Relaxed structures from a DFT study of the reaction B2H6(g) → BH3* + BH3(g) (dissociative adsorption; one BH3 stays on the Si atom) at the two atoms of one dimer (bare Si and bare As) on otherwise H-covered Si(001)-2×1

They can include metastable forms and reference structures, such as a clean host or a free molecule. Learned potentials proposed many of the starting structures, and made any amorphous part.

A slab (AsH46Si111, net moment 1 μB), relaxed in r2SCAN+rVV10 with the first 64 atoms held:
158
Lattice="15.3748 0 0 0 15.3748 0 0 0 25" pbc="T T F"
H 1.922 0.789 6
H 5.766 0.789 6
H 9.609 0.789 6
H 13.453 0.789 6
H 1.922 3.055 6
H 5.766 3.055 6
H 9.609 3.055 6
H 13.453 3.055 6
H 1.922 4.633 6
H 5.766 4.633 6
H 9.609 4.633 6
H 13.453 4.633 6
H 1.922 6.899 6
H 5.766 6.899 6
H 9.609 6.899 6
H 13.453 6.899 6
H 1.922 8.476 6
H 5.766 8.476 6
H 9.609 8.476 6
H 13.453 8.476 6
H 1.922 10.742 6
H 5.766 10.742 6
H 9.609 10.742 6
H 13.453 10.742 6
H 1.922 12.32 6
H 5.766 12.32 6
H 9.609 12.32 6
H 13.453 12.32 6
H 1.922 14.586 6
H 5.766 14.586 6
H 9.609 14.586 6
H 13.453 14.586 6
Si 1.922 1.922 6.968
Si 5.766 1.922 6.968
Si 9.609 1.922 6.968
Si 13.453 1.922 6.968
Si 1.922 5.766 6.968
Si 5.766 5.766 6.968
Si 9.609 5.766 6.968
Si 13.453 5.766 6.968
Si 1.922 9.609 6.968
Si 5.766 9.609 6.968
Si 9.609 9.609 6.968
Si 13.453 9.609 6.968
Si 1.922 13.453 6.968
Si 5.766 13.453 6.968
Si 9.609 13.453 6.968
Si 13.453 13.453 6.968
Si 0 1.922 8.327
Si 3.844 1.922 8.327
Si 7.687 1.922 8.327
Si 11.531 1.922 8.327
Si 0 5.766 8.327
Si 3.844 5.766 8.327
Si 7.687 5.766 8.327
Si 11.531 5.766 8.327
Si 0 9.609 8.327
Si 3.844 9.609 8.327
Si 7.687 9.609 8.327
Si 11.531 9.609 8.327
Si 0 13.453 8.327
Si 3.844 13.453 8.327
Si 7.687 13.453 8.327
Si 11.531 13.453 8.327
Si 3.878 0 9.685
Si 7.657 0 9.685
Si 11.565 0 9.684
Si 15.343 0 9.684
Si 3.877 3.844 9.686
Si 7.653 3.843 9.683
Si 11.566 3.843 9.682
Si 15.34 3.845 9.687
Si 3.875 7.687 9.685
Si 7.649 7.687 9.679
Si 11.563 7.687 9.683
Si 15.343 7.687 9.682
Si 3.877 11.53 9.686
Si 7.653 11.532 9.683
Si 11.566 11.531 9.682
Si 15.34 11.53 9.687
Si 9.602 7.687 10.948
Si 1.923 0 10.958
Si 9.612 0 10.96
Si 1.921 3.845 10.959
Si 9.611 3.835 10.951
Si 1.921 7.687 10.96
Si 1.921 11.53 10.959
Si 9.611 11.539 10.951
Si 5.768 0 11.127
Si 13.454 0 11.126
Si 5.768 3.844 11.129
Si 13.449 3.848 11.132
Si 5.766 7.687 11.125
Si 13.455 7.687 11.122
Si 5.768 11.531 11.129
Si 13.449 11.526 11.132
Si 1.923 1.922 12.274
Si 9.613 1.921 12.275
Si 1.92 5.766 12.276
Si 9.605 5.765 12.255
Si 1.92 9.609 12.276
Si 9.605 9.61 12.255
Si 1.923 13.453 12.274
Si 9.613 13.453 12.275
Si 5.769 1.922 12.531
Si 13.454 1.923 12.528
Si 5.766 5.77 12.53
Si 13.447 5.777 12.536
Si 5.766 9.605 12.53
Si 13.447 9.598 12.535
Si 5.769 13.453 12.531
Si 13.454 13.452 12.528
Si 0.111 1.922 13.767
Si 3.736 1.922 13.768
Si 7.802 1.921 13.769
Si 11.425 1.931 13.769
Si 0.107 5.768 13.772
Si 3.734 5.766 13.77
Si 7.806 5.754 13.761
Si 11.396 5.806 13.751
Si 0.107 9.607 13.772
Si 3.734 9.608 13.77
Si 7.806 9.621 13.761
Si 11.396 9.569 13.751
Si 11.426 13.444 13.769
Si 0.111 13.453 13.767
Si 3.736 13.453 13.768
Si 7.802 13.453 13.769
Si 8.502 7.687 14.894
Si 0.718 0 14.987
Si 3.127 0 14.988
Si 8.411 0 14.988
Si 10.819 0 14.987
Si 0.717 3.844 14.988
Si 3.126 3.844 14.988
Si 8.417 3.84 14.99
Si 10.825 3.869 14.981
Si 0.719 7.687 14.993
Si 3.127 7.687 14.991
Si 0.717 11.531 14.988
Si 3.126 11.531 14.988
Si 8.417 11.534 14.99
Si 10.825 11.506 14.981
As 10.929 7.687 15.195
H 0.183 0 16.381
H 3.662 0 16.381
H 7.876 0 16.382
H 11.353 0 16.381
H 0.183 3.841 16.382
H 3.66 3.844 16.382
H 7.878 3.85 16.381
H 11.364 3.874 16.373
H 0.184 7.687 16.387
H 3.666 7.688 16.384
H 0.183 11.533 16.382
H 3.66 11.531 16.382
H 7.878 11.525 16.381
H 11.364 11.502 16.373

A slab (AsB2H52Si111, net moment 1 μB), relaxed in r2SCAN+rVV10 with the first 64 atoms held:
166
Lattice="15.3748 0 0 0 15.3748 0 0 0 25" pbc="T T F"
H 1.922 0.789 6
H 5.766 0.789 6
H 9.609 0.789 6
H 13.453 0.789 6
H 1.922 3.055 6
H 5.766 3.055 6
H 9.609 3.055 6
H 13.453 3.055 6
H 1.922 4.633 6
H 5.766 4.633 6
H 9.609 4.633 6
H 13.453 4.633 6
H 1.922 6.899 6
H 5.766 6.899 6
H 9.609 6.899 6
H 13.453 6.899 6
H 1.922 8.476 6
H 5.766 8.476 6
H 9.609 8.476 6
H 13.453 8.476 6
H 1.922 10.742 6
H 5.766 10.742 6
H 9.609 10.742 6
H 13.453 10.742 6
H 1.922 12.32 6
H 5.766 12.32 6
H 9.609 12.32 6
H 13.453 12.32 6
H 1.922 14.586 6
H 5.766 14.586 6
H 9.609 14.586 6
H 13.453 14.586 6
Si 1.922 1.922 6.968
Si 5.766 1.922 6.968
Si 9.609 1.922 6.968
Si 13.453 1.922 6.968
Si 1.922 5.766 6.968
Si 5.766 5.766 6.968
Si 9.609 5.766 6.968
Si 13.453 5.766 6.968
Si 1.922 9.609 6.968
Si 5.766 9.609 6.968
Si 9.609 9.609 6.968
Si 13.453 9.609 6.968
Si 1.922 13.453 6.968
Si 5.766 13.453 6.968
Si 9.609 13.453 6.968
Si 13.453 13.453 6.968
Si 0 1.922 8.327
Si 3.844 1.922 8.327
Si 7.687 1.922 8.327
Si 11.531 1.922 8.327
Si 0 5.766 8.327
Si 3.844 5.766 8.327
Si 7.687 5.766 8.327
Si 11.531 5.766 8.327
Si 0 9.609 8.327
Si 3.844 9.609 8.327
Si 7.687 9.609 8.327
Si 11.531 9.609 8.327
Si 0 13.453 8.327
Si 3.844 13.453 8.327
Si 7.687 13.453 8.327
Si 11.531 13.453 8.327
Si 3.878 0 9.685
Si 7.657 0 9.686
Si 11.565 0 9.685
Si 15.343 0 9.684
Si 3.877 3.844 9.685
Si 7.654 3.843 9.683
Si 11.567 3.843 9.682
Si 15.339 3.845 9.687
Si 3.875 7.687 9.685
Si 7.649 7.687 9.679
Si 11.563 7.687 9.683
Si 15.343 7.687 9.683
Si 3.877 11.531 9.685
Si 7.654 11.532 9.683
Si 11.567 11.532 9.682
Si 15.339 11.53 9.687
Si 9.612 3.835 10.95
Si 9.602 7.687 10.949
Si 1.923 0 10.959
Si 9.612 0 10.961
Si 1.921 3.844 10.959
Si 1.921 7.687 10.96
Si 1.921 11.53 10.959
Si 9.612 11.54 10.95
Si 5.768 0 11.128
Si 13.454 0 11.127
Si 5.767 3.843 11.128
Si 13.449 3.848 11.133
Si 5.765 7.687 11.124
Si 13.455 7.687 11.123
Si 5.767 11.532 11.128
Si 13.449 11.526 11.133
Si 1.923 1.922 12.275
Si 9.613 1.922 12.276
Si 1.92 5.766 12.276
Si 9.606 5.763 12.254
Si 1.92 9.609 12.276
Si 9.606 9.611 12.254
Si 1.923 13.453 12.275
Si 9.613 13.452 12.276
Si 5.769 1.922 12.531
Si 13.454 1.923 12.529
Si 5.765 5.769 12.527
Si 13.446 5.777 12.536
Si 5.765 9.606 12.527
Si 13.446 9.598 12.536
Si 5.769 13.452 12.531
Si 13.453 13.452 12.529
Si 0.111 1.922 13.768
Si 3.736 1.922 13.769
Si 7.802 1.923 13.771
Si 11.425 1.932 13.771
Si 0.107 5.768 13.772
Si 3.734 5.766 13.77
Si 7.804 5.75 13.756
Si 11.394 5.806 13.752
Si 0.107 9.607 13.772
Si 3.734 9.609 13.77
Si 7.804 9.624 13.757
Si 11.394 9.568 13.752
Si 11.425 13.443 13.771
Si 0.111 13.452 13.768
Si 3.736 13.452 13.769
Si 7.802 13.451 13.771
Si 8.503 7.687 14.878
Si 0.718 0 14.987
Si 3.127 0 14.988
Si 8.41 0 14.988
Si 10.818 0 14.988
Si 0.717 3.844 14.989
Si 3.126 3.844 14.99
Si 8.415 3.842 14.993
Si 10.823 3.87 14.984
Si 0.72 7.687 14.993
Si 3.128 7.687 14.99
Si 0.717 11.531 14.989
Si 3.126 11.531 14.99
Si 8.415 11.532 14.994
Si 10.823 11.505 14.984
As 10.925 7.687 15.196
H 0.183 0 16.381
H 3.662 0 16.382
H 7.875 0 16.382
H 11.352 0 16.382
H 0.183 3.841 16.383
H 3.662 3.846 16.383
H 7.873 3.852 16.384
H 11.363 3.875 16.375
H 0.186 7.687 16.387
H 3.665 7.687 16.383
H 0.183 11.533 16.383
H 3.662 11.53 16.383
H 7.873 11.523 16.384
H 11.363 11.5 16.376
H 6.559 7.7 17.253
H 8.19 8.748 17.934
H 8.188 6.667 17.959
B 7.619 7.709 18.034
B 5.896 7.715 18.389
H 5.328 6.677 18.507
H 5.33 8.756 18.482
H 6.937 7.723 19.176

A slab (AsB2H52Si111, net moment 1 μB), relaxed in r2SCAN+rVV10 with the first 64 atoms held:
166
Lattice="15.3748 0 0 0 15.3748 0 0 0 25" pbc="T T F"
H 1.922 0.789 6
H 5.766 0.789 6
H 9.609 0.789 6
H 13.453 0.789 6
H 1.922 3.055 6
H 5.766 3.055 6
H 9.609 3.055 6
H 13.453 3.055 6
H 1.922 4.633 6
H 5.766 4.633 6
H 9.609 4.633 6
H 13.453 4.633 6
H 1.922 6.899 6
H 5.766 6.899 6
H 9.609 6.899 6
H 13.453 6.899 6
H 1.922 8.476 6
H 5.766 8.476 6
H 9.609 8.476 6
H 13.453 8.476 6
H 1.922 10.742 6
H 5.766 10.742 6
H 9.609 10.742 6
H 13.453 10.742 6
H 1.922 12.32 6
H 5.766 12.32 6
H 9.609 12.32 6
H 13.453 12.32 6
H 1.922 14.586 6
H 5.766 14.586 6
H 9.609 14.586 6
H 13.453 14.586 6
Si 1.922 1.922 6.968
Si 5.766 1.922 6.968
Si 9.609 1.922 6.968
Si 13.453 1.922 6.968
Si 1.922 5.766 6.968
Si 5.766 5.766 6.968
Si 9.609 5.766 6.968
Si 13.453 5.766 6.968
Si 1.922 9.609 6.968
Si 5.766 9.609 6.968
Si 9.609 9.609 6.968
Si 13.453 9.609 6.968
Si 1.922 13.453 6.968
Si 5.766 13.453 6.968
Si 9.609 13.453 6.968
Si 13.453 13.453 6.968
Si 0 1.922 8.327
Si 3.844 1.922 8.327
Si 7.687 1.922 8.327
Si 11.531 1.922 8.327
Si 0 5.766 8.327
Si 3.844 5.766 8.327
Si 7.687 5.766 8.327
Si 11.531 5.766 8.327
Si 0 9.609 8.327
Si 3.844 9.609 8.327
Si 7.687 9.609 8.327
Si 11.531 9.609 8.327
Si 0 13.453 8.327
Si 3.844 13.453 8.327
Si 7.687 13.453 8.327
Si 11.531 13.453 8.327
Si 3.879 0 9.684
Si 7.657 0 9.685
Si 11.565 0 9.684
Si 15.343 0 9.684
Si 3.877 3.844 9.686
Si 7.653 3.843 9.683
Si 11.566 3.843 9.682
Si 15.34 3.845 9.686
Si 3.875 7.688 9.685
Si 7.649 7.688 9.679
Si 11.563 7.688 9.683
Si 15.343 7.688 9.682
Si 3.876 11.53 9.686
Si 7.653 11.532 9.683
Si 11.566 11.531 9.683
Si 15.339 11.53 9.687
Si 9.602 7.688 10.948
Si 1.923 0 10.957
Si 9.612 0 10.961
Si 1.922 3.844 10.958
Si 9.61 3.835 10.951
Si 1.921 7.688 10.96
Si 1.921 11.529 10.96
Si 9.609 11.54 10.952
Si 5.768 0 11.127
Si 13.454 0 11.125
Si 5.768 3.844 11.13
Si 13.449 3.848 11.131
Si 5.766 7.687 11.126
Si 13.455 7.688 11.123
Si 5.767 11.53 11.129
Si 13.449 11.526 11.132
Si 1.923 1.922 12.274
Si 9.613 1.922 12.276
Si 1.921 5.766 12.275
Si 9.605 5.764 12.253
Si 1.918 9.608 12.279
Si 9.604 9.611 12.255
Si 1.924 13.454 12.272
Si 9.612 13.454 12.276
Si 5.769 1.922 12.531
Si 13.454 1.922 12.528
Si 5.767 5.77 12.531
Si 13.448 5.776 12.534
Si 5.766 9.604 12.531
Si 13.447 9.598 12.537
Si 5.769 13.453 12.53
Si 13.454 13.452 12.527
Si 11.396 5.802 13.747
Si 0.111 1.922 13.767
Si 3.735 1.922 13.768
Si 7.802 1.922 13.771
Si 11.426 1.93 13.77
Si 0.108 5.767 13.77
Si 3.734 5.767 13.771
Si 7.807 5.755 13.761
Si 0.106 9.607 13.778
Si 3.733 9.608 13.771
Si 7.806 9.62 13.761
Si 11.395 9.571 13.75
Si 11.425 13.444 13.769
Si 0.111 13.453 13.764
Si 3.736 13.453 13.767
Si 7.801 13.453 13.77
Si 8.5 7.688 14.897
Si 0.718 -0.001 14.986
Si 3.126 0 14.987
Si 8.411 0 14.989
Si 10.819 -0.001 14.988
Si 0.716 3.844 14.988
Si 3.125 3.843 14.988
Si 8.417 3.842 14.99
Si 10.825 3.868 14.982
Si 0.718 7.684 14.995
Si 3.126 7.687 14.993
Si 0.718 11.535 14.988
Si 3.126 11.532 14.988
Si 8.415 11.533 14.989
Si 10.821 11.508 14.982
As 10.926 7.684 15.186
H 3.662 0 16.381
H 7.876 -0.001 16.383
H 11.353 -0.001 16.382
H 0.181 3.842 16.381
H 3.66 3.844 16.382
H 7.878 3.852 16.382
H 11.365 3.876 16.374
H 0.181 7.673 16.387
H 3.665 7.686 16.385
H 0.188 11.548 16.382
H 3.661 11.533 16.381
H 7.877 11.523 16.381
H 11.355 11.509 16.375
H 0.182 15.373 16.38
H 13.015 9.274 17.311
H 13.406 11.1 18.13
H 14.802 9.567 18.246
B 13.675 9.946 18.229
B 12.373 8.775 18.349
H 11.25 9.165 18.342
H 12.639 7.622 18.455
H 13.047 9.448 19.264

A slab (AsB2H52Si111, net moment 1 μB), relaxed in r2SCAN+rVV10 with the first 64 atoms held:
166
Lattice="15.3748 0 0 0 15.3748 0 0 0 25" pbc="T T F"
H 1.922 0.789 6
H 5.766 0.789 6
H 9.609 0.789 6
H 13.453 0.789 6
H 1.922 3.055 6
H 5.766 3.055 6
H 9.609 3.055 6
H 13.453 3.055 6
H 1.922 4.633 6
H 5.766 4.633 6
H 9.609 4.633 6
H 13.453 4.633 6
H 1.922 6.899 6
H 5.766 6.899 6
H 9.609 6.899 6
H 13.453 6.899 6
H 1.922 8.476 6
H 5.766 8.476 6
H 9.609 8.476 6
H 13.453 8.476 6
H 1.922 10.742 6
H 5.766 10.742 6
H 9.609 10.742 6
H 13.453 10.742 6
H 1.922 12.32 6
H 5.766 12.32 6
H 9.609 12.32 6
H 13.453 12.32 6
H 1.922 14.586 6
H 5.766 14.586 6
H 9.609 14.586 6
H 13.453 14.586 6
Si 1.922 1.922 6.968
Si 5.766 1.922 6.968
Si 9.609 1.922 6.968
Si 13.453 1.922 6.968
Si 1.922 5.766 6.968
Si 5.766 5.766 6.968
Si 9.609 5.766 6.968
Si 13.453 5.766 6.968
Si 1.922 9.609 6.968
Si 5.766 9.609 6.968
Si 9.609 9.609 6.968
Si 13.453 9.609 6.968
Si 1.922 13.453 6.968
Si 5.766 13.453 6.968
Si 9.609 13.453 6.968
Si 13.453 13.453 6.968
Si 0 1.922 8.327
Si 3.844 1.922 8.327
Si 7.687 1.922 8.327
Si 11.531 1.922 8.327
Si 0 5.766 8.327
Si 3.844 5.766 8.327
Si 7.687 5.766 8.327
Si 11.531 5.766 8.327
Si 0 9.609 8.327
Si 3.844 9.609 8.327
Si 7.687 9.609 8.327
Si 11.531 9.609 8.327
Si 0 13.453 8.327
Si 3.844 13.453 8.327
Si 7.687 13.453 8.327
Si 11.531 13.453 8.327
Si 3.879 0 9.684
Si 7.656 0 9.685
Si 11.565 0 9.684
Si 15.343 0 9.684
Si 3.877 3.844 9.686
Si 7.654 3.843 9.683
Si 11.566 3.844 9.683
Si 15.339 3.845 9.687
Si 3.875 7.687 9.685
Si 7.65 7.687 9.679
Si 11.563 7.687 9.683
Si 15.343 7.687 9.683
Si 3.877 11.531 9.685
Si 7.652 11.533 9.682
Si 11.566 11.531 9.682
Si 15.34 11.53 9.686
Si 9.602 7.686 10.949
Si 9.608 11.541 10.95
Si 1.923 -0.001 10.957
Si 9.611 0 10.96
Si 1.921 3.845 10.96
Si 9.61 3.836 10.953
Si 1.921 7.686 10.961
Si 1.921 11.53 10.959
Si 5.768 0 11.127
Si 13.454 0 11.125
Si 5.767 3.844 11.129
Si 13.449 3.849 11.133
Si 5.766 7.687 11.126
Si 13.455 7.686 11.123
Si 5.767 11.531 11.129
Si 13.449 11.527 11.131
Si 1.924 1.921 12.273
Si 9.612 1.921 12.274
Si 1.918 5.765 12.279
Si 9.608 5.764 12.258
Si 1.92 9.608 12.276
Si 9.602 9.612 12.25
Si 1.923 13.452 12.274
Si 9.612 13.454 12.276
Si 5.77 1.921 12.53
Si 13.455 1.923 12.527
Si 5.767 5.77 12.53
Si 13.447 5.776 12.54
Si 5.765 9.605 12.53
Si 13.448 9.599 12.533
Si 5.769 13.453 12.531
Si 13.454 13.453 12.527
Si 11.394 9.577 13.741
Si 0.112 1.922 13.766
Si 3.737 1.921 13.766
Si 7.802 1.922 13.77
Si 11.425 1.932 13.765
Si 0.107 5.765 13.779
Si 3.734 5.767 13.771
Si 7.806 5.754 13.762
Si 11.397 5.804 13.758
Si 0.107 9.606 13.772
Si 3.733 9.607 13.771
Si 7.805 9.621 13.759
Si 11.425 13.446 13.769
Si 0.11 13.452 13.767
Si 3.735 13.452 13.768
Si 7.802 13.454 13.77
Si 8.495 7.689 14.896
Si 0.719 0 14.986
Si 3.127 0 14.987
Si 8.411 0.001 14.989
Si 10.819 0.002 14.986
Si 0.722 3.839 14.991
Si 3.13 3.842 14.986
Si 8.416 3.841 14.991
Si 10.824 3.864 14.985
Si 0.718 7.687 14.996
Si 3.126 7.687 14.994
Si 0.716 11.53 14.988
Si 3.125 11.531 14.988
Si 8.417 11.534 14.989
Si 10.824 11.508 14.979
As 10.92 7.7 15.182
H 0.183 0 16.38
H 3.663 0 16.38
H 7.876 0 16.383
H 11.354 0.004 16.38
H 0.2 3.827 16.388
H 3.666 3.841 16.379
H 7.876 3.85 16.383
H 11.361 3.846 16.375
H 0.18 7.692 16.389
H 3.665 7.688 16.386
H 0.182 11.532 16.382
H 3.66 11.532 16.382
H 7.879 11.523 16.381
H 11.365 11.497 16.371
H 13.523 4.956 17.492
H 12.571 6.747 17.621
H 10.821 5.806 18.1
B 13.363 5.887 18.216
B 11.73 6.406 18.574
H 14.282 6.472 18.69
H 12.537 5.551 19.177
H 11.559 7.34 19.289

A slab (AsBH49Si111, net moment 1 μB), relaxed in r2SCAN+rVV10 with the first 64 atoms held:
162
Lattice="15.3748 0 0 0 15.3748 0 0 0 25" pbc="T T F"
H 1.922 0.789 6
H 5.766 0.789 6
H 9.609 0.789 6
H 13.453 0.789 6
H 1.922 3.055 6
H 5.766 3.055 6
H 9.609 3.055 6
H 13.453 3.055 6
H 1.922 4.633 6
H 5.766 4.633 6
H 9.609 4.633 6
H 13.453 4.633 6
H 1.922 6.899 6
H 5.766 6.899 6
H 9.609 6.899 6
H 13.453 6.899 6
H 1.922 8.476 6
H 5.766 8.476 6
H 9.609 8.476 6
H 13.453 8.476 6
H 1.922 10.742 6
H 5.766 10.742 6
H 9.609 10.742 6
H 13.453 10.742 6
H 1.922 12.32 6
H 5.766 12.32 6
H 9.609 12.32 6
H 13.453 12.32 6
H 1.922 14.586 6
H 5.766 14.586 6
H 9.609 14.586 6
H 13.453 14.586 6
Si 1.922 1.922 6.968
Si 5.766 1.922 6.968
Si 9.609 1.922 6.968
Si 13.453 1.922 6.968
Si 1.922 5.766 6.968
Si 5.766 5.766 6.968
Si 9.609 5.766 6.968
Si 13.453 5.766 6.968
Si 1.922 9.609 6.968
Si 5.766 9.609 6.968
Si 9.609 9.609 6.968
Si 13.453 9.609 6.968
Si 1.922 13.453 6.968
Si 5.766 13.453 6.968
Si 9.609 13.453 6.968
Si 13.453 13.453 6.968
Si 0 1.922 8.327
Si 3.844 1.922 8.327
Si 7.687 1.922 8.327
Si 11.531 1.922 8.327
Si 0 5.766 8.327
Si 3.844 5.766 8.327
Si 7.687 5.766 8.327
Si 11.531 5.766 8.327
Si 0 9.609 8.327
Si 3.844 9.609 8.327
Si 7.687 9.609 8.327
Si 11.531 9.609 8.327
Si 0 13.453 8.327
Si 3.844 13.453 8.327
Si 7.687 13.453 8.327
Si 11.531 13.453 8.327
Si 3.878 0 9.685
Si 7.656 0 9.686
Si 11.566 0 9.684
Si 15.343 0 9.684
Si 3.877 3.844 9.686
Si 7.652 3.843 9.683
Si 11.568 3.843 9.682
Si 15.341 3.845 9.687
Si 3.875 7.687 9.684
Si 7.648 7.688 9.678
Si 11.568 7.688 9.681
Si 15.345 7.688 9.683
Si 3.874 11.53 9.685
Si 7.651 11.531 9.683
Si 11.566 11.53 9.684
Si 15.339 11.529 9.688
Si 9.611 3.833 10.947
Si 9.605 7.684 10.94
Si 1.923 0 10.959
Si 9.613 0 10.96
Si 1.922 3.846 10.96
Si 1.922 7.688 10.962
Si 1.92 11.53 10.961
Si 9.607 11.54 10.952
Si 5.767 0.002 11.128
Si 13.454 -0.001 11.127
Si 5.767 3.847 11.13
Si 13.45 3.848 11.132
Si 5.764 7.687 11.125
Si 13.458 7.688 11.123
Si 5.764 11.533 11.129
Si 13.448 11.525 11.136
Si 9.613 5.762 12.246
Si 1.924 1.922 12.274
Si 9.613 1.922 12.276
Si 1.925 5.766 12.279
Si 1.922 9.609 12.279
Si 9.616 9.602 12.252
Si 1.923 13.453 12.275
Si 9.614 13.454 12.275
Si 5.769 1.925 12.531
Si 13.455 1.922 12.528
Si 5.769 5.772 12.533
Si 13.451 5.776 12.534
Si 5.758 9.604 12.529
Si 13.447 9.596 12.54
Si 5.767 13.455 12.531
Si 13.454 13.452 12.53
Si 11.4 5.807 13.746
Si 7.802 9.645 13.746
Si 0.112 1.923 13.768
Si 3.736 1.923 13.769
Si 7.803 1.93 13.771
Si 11.427 1.931 13.769
Si 0.11 5.768 13.771
Si 3.737 5.769 13.776
Si 7.817 5.766 13.751
Si 0.108 9.606 13.774
Si 3.732 9.607 13.779
Si 11.396 9.563 13.759
Si 11.424 13.44 13.772
Si 0.111 13.452 13.769
Si 3.735 13.453 13.77
Si 7.802 13.459 13.766
Si 8.503 7.693 14.91
Si 0.719 0 14.988
Si 3.127 0.001 14.988
Si 8.41 0.006 14.988
Si 10.818 0 14.988
Si 0.718 3.844 14.988
Si 3.127 3.844 14.99
Si 8.422 3.854 14.986
Si 10.829 3.872 14.979
Si 0.719 7.687 14.994
Si 3.126 7.687 15.001
Si 0.718 11.531 14.99
Si 3.127 11.533 14.993
Si 8.411 11.543 14.993
Si 10.819 11.503 14.987
As 10.934 7.678 15.195
H 0.183 0.001 16.381
H 3.663 0.001 16.382
H 7.874 0.001 16.381
H 11.352 0 16.382
H 0.182 3.842 16.382
H 3.661 3.842 16.384
H 7.879 3.871 16.376
H 11.369 3.88 16.371
H 0.179 7.685 16.385
H 3.652 7.687 16.396
H 0.181 11.534 16.383
H 3.661 11.535 16.386
H 7.856 11.539 16.375
H 11.359 11.5 16.378
H 6.406 8.011 16.593
B 7.591 8.036 16.768
H 8.146 6.94 16.883
H 8.126 8.959 17.307

A slab (AsBH49Si111, net moment 1 μB), relaxed in r2SCAN+rVV10 with the first 64 atoms held:
162
Lattice="15.3748 0 0 0 15.3748 0 0 0 25" pbc="T T F"
H 1.922 0.789 6
H 5.766 0.789 6
H 9.609 0.789 6
H 13.453 0.789 6
H 1.922 3.055 6
H 5.766 3.055 6
H 9.609 3.055 6
H 13.453 3.055 6
H 1.922 4.633 6
H 5.766 4.633 6
H 9.609 4.633 6
H 13.453 4.633 6
H 1.922 6.899 6
H 5.766 6.899 6
H 9.609 6.899 6
H 13.453 6.899 6
H 1.922 8.476 6
H 5.766 8.476 6
H 9.609 8.476 6
H 13.453 8.476 6
H 1.922 10.742 6
H 5.766 10.742 6
H 9.609 10.742 6
H 13.453 10.742 6
H 1.922 12.32 6
H 5.766 12.32 6
H 9.609 12.32 6
H 13.453 12.32 6
H 1.922 14.586 6
H 5.766 14.586 6
H 9.609 14.586 6
H 13.453 14.586 6
Si 1.922 1.922 6.968
Si 5.766 1.922 6.968
Si 9.609 1.922 6.968
Si 13.453 1.922 6.968
Si 1.922 5.766 6.968
Si 5.766 5.766 6.968
Si 9.609 5.766 6.968
Si 13.453 5.766 6.968
Si 1.922 9.609 6.968
Si 5.766 9.609 6.968
Si 9.609 9.609 6.968
Si 13.453 9.609 6.968
Si 1.922 13.453 6.968
Si 5.766 13.453 6.968
Si 9.609 13.453 6.968
Si 13.453 13.453 6.968
Si 0 1.922 8.327
Si 3.844 1.922 8.327
Si 7.687 1.922 8.327
Si 11.531 1.922 8.327
Si 0 5.766 8.327
Si 3.844 5.766 8.327
Si 7.687 5.766 8.327
Si 11.531 5.766 8.327
Si 0 9.609 8.327
Si 3.844 9.609 8.327
Si 7.687 9.609 8.327
Si 11.531 9.609 8.327
Si 0 13.453 8.327
Si 3.844 13.453 8.327
Si 7.687 13.453 8.327
Si 11.531 13.453 8.327
Si 3.878 0 9.685
Si 7.656 0 9.685
Si 11.566 0 9.685
Si 15.343 0 9.685
Si 3.875 3.844 9.685
Si 7.652 3.842 9.682
Si 11.567 3.843 9.683
Si 15.342 3.844 9.685
Si 3.874 7.687 9.686
Si 7.649 7.687 9.68
Si 11.564 7.687 9.684
Si 15.345 7.687 9.683
Si 3.875 11.531 9.685
Si 7.652 11.533 9.681
Si 11.567 11.531 9.683
Si 15.342 11.53 9.685
Si 9.61 3.834 10.949
Si 9.603 7.687 10.95
Si 9.609 11.542 10.949
Si 1.923 0 10.959
Si 9.611 0 10.96
Si 1.921 3.845 10.961
Si 1.921 7.687 10.963
Si 1.921 11.53 10.961
Si 5.767 0 11.128
Si 13.454 0 11.127
Si 5.766 3.841 11.127
Si 13.453 3.845 11.13
Si 5.765 7.687 11.126
Si 13.456 7.687 11.122
Si 5.766 11.533 11.127
Si 13.453 11.529 11.13
Si 1.923 1.922 12.275
Si 9.612 1.922 12.275
Si 1.918 5.766 12.28
Si 9.601 5.762 12.255
Si 1.918 9.609 12.28
Si 9.6 9.613 12.254
Si 1.923 13.453 12.275
Si 9.612 13.453 12.275
Si 5.768 1.922 12.532
Si 13.456 1.922 12.53
Si 5.762 5.765 12.526
Si 13.463 5.773 12.531
Si 5.761 9.609 12.527
Si 13.463 9.602 12.531
Si 5.768 13.453 12.532
Si 13.455 13.452 12.53
Si 11.409 5.761 13.731
Si 11.408 9.614 13.73
Si 0.112 1.923 13.77
Si 3.735 1.922 13.77
Si 7.801 1.922 13.77
Si 11.424 1.93 13.769
Si 7.797 5.745 13.76
Si 0.113 5.771 13.785
Si 3.734 5.765 13.77
Si 0.112 9.604 13.785
Si 3.734 9.609 13.77
Si 7.797 9.63 13.761
Si 11.424 13.444 13.769
Si 0.112 13.452 13.77
Si 3.735 13.452 13.77
Si 7.801 13.453 13.77
Si 8.442 7.687 14.904
Si 0.718 0 14.989
Si 3.127 0 14.989
Si 8.411 0 14.988
Si 10.819 0 14.987
Si 0.717 3.842 14.995
Si 3.126 3.843 14.99
Si 8.415 3.838 14.998
Si 10.823 3.856 14.999
Si 0.726 7.687 15.011
Si 3.134 7.687 14.99
Si 0.717 11.532 14.995
Si 3.126 11.531 14.99
Si 8.415 11.537 14.998
Si 10.823 11.518 14.999
As 10.878 7.688 15.058
H 0.182 0 16.382
H 3.663 0 16.382
H 7.875 0 16.381
H 11.354 0 16.38
H 0.183 3.837 16.388
H 3.666 3.844 16.382
H 7.869 3.848 16.386
H 11.373 3.861 16.383
H 0.215 7.687 16.409
H 3.683 7.688 16.378
H 0.183 11.537 16.388
H 3.666 11.531 16.382
H 7.869 11.527 16.386
H 11.374 11.515 16.383
H 12.98 7.72 16.556
B 11.826 7.707 16.927
H 11.44 8.73 17.434
H 11.466 6.684 17.451
